Relaxed crystal structures

LaRhGa4Ge2 (R-3m), relaxed in r2SCAN:
{"group": "R-3m", "cell": {"a": 4.156, "c": 32.412}, "sites": [["La", "3a", 0, 0, 0], ["Rh", "3b", 0, 0, 0.5], ["Ga", "6c", 0, 0, 0.1438], ["Ga", "6c", 0, 0, 0.4204], ["Ge", "6c", 0, 0, 0.275]]}
